Relaxed crystal structures

GdReO4Cl2 (C2/m), relaxed in r2SCAN:
{"group": "C2/m", "cell": {"a": 10.236, "b": 7.458, "c": 9.907, "beta": 89.12}, "sites": [["Gd", "4i", 0.2095, 0, 0.2527], ["Re", "4i", 0.8173, 0, 0.1662], ["Cl", "4i", 0.4513, 0, 0.1868], ["Cl", "4i", 0.1929, 0, 0.5069], ["O", "4i", 0.175, 0, 0.0076], ["O", "4i", 0.9771, 0, 0.2202], ["O", "8j", 0.7343, 0.1917, 0.215]]}

GdReO4Br2 (I-4m2), relaxed in r2SCAN:
{"group": "I-4m2", "cell": {"a": 5.539, "c": 11.969}, "sites": [["Gd", "2a", 0, 0, 0], ["Re", "2d", 0, 0.5, 0.75], ["Br", "4f", 0, 0.5, 0.0776], ["O", "8i", 0.2478, 0, 0.1656]]}

GdReO4I2 (I-4m2), relaxed in r2SCAN:
{"group": "I-4m2", "cell": {"a": 5.785, "c": 11.98}, "sites": [["Gd", "2a", 0, 0, 0], ["Re", "2d", 0, 0.5, 0.75], ["I", "4f", 0, 0.5, 0.0888], ["O", "8i", 0.2574, 0, 0.1655]]}

GdReO4I2 (C2221), relaxed in r2SCAN:
{"group": "C222_1", "cell": {"a": 8.07, "b": 11.925, "c": 8.132}, "sites": [["Gd", "4b", 0, 0.2419, 0.25], ["Re", "4a", 0.268, 0, 0], ["O", "8c", 0.1075, 0.4092, 0.3899], ["O", "8c", 0.1467, 0.0783, 0.1331], ["I", "8c", 0.1979, 0.1631, 0.5549]]}

KBa2GdO4 (I-42m), relaxed in r2SCAN:
{"group": "I-42m", "cell": {"a": 6.663, "c": 6.734}, "sites": [["Gd", "2a", 0, 0, 0], ["K", "2b", 0, 0, 0.5], ["Ba", "4c", 0, 0.5, 0], ["O", "8i", 0.1957, 0.1957, 0.1769]]}
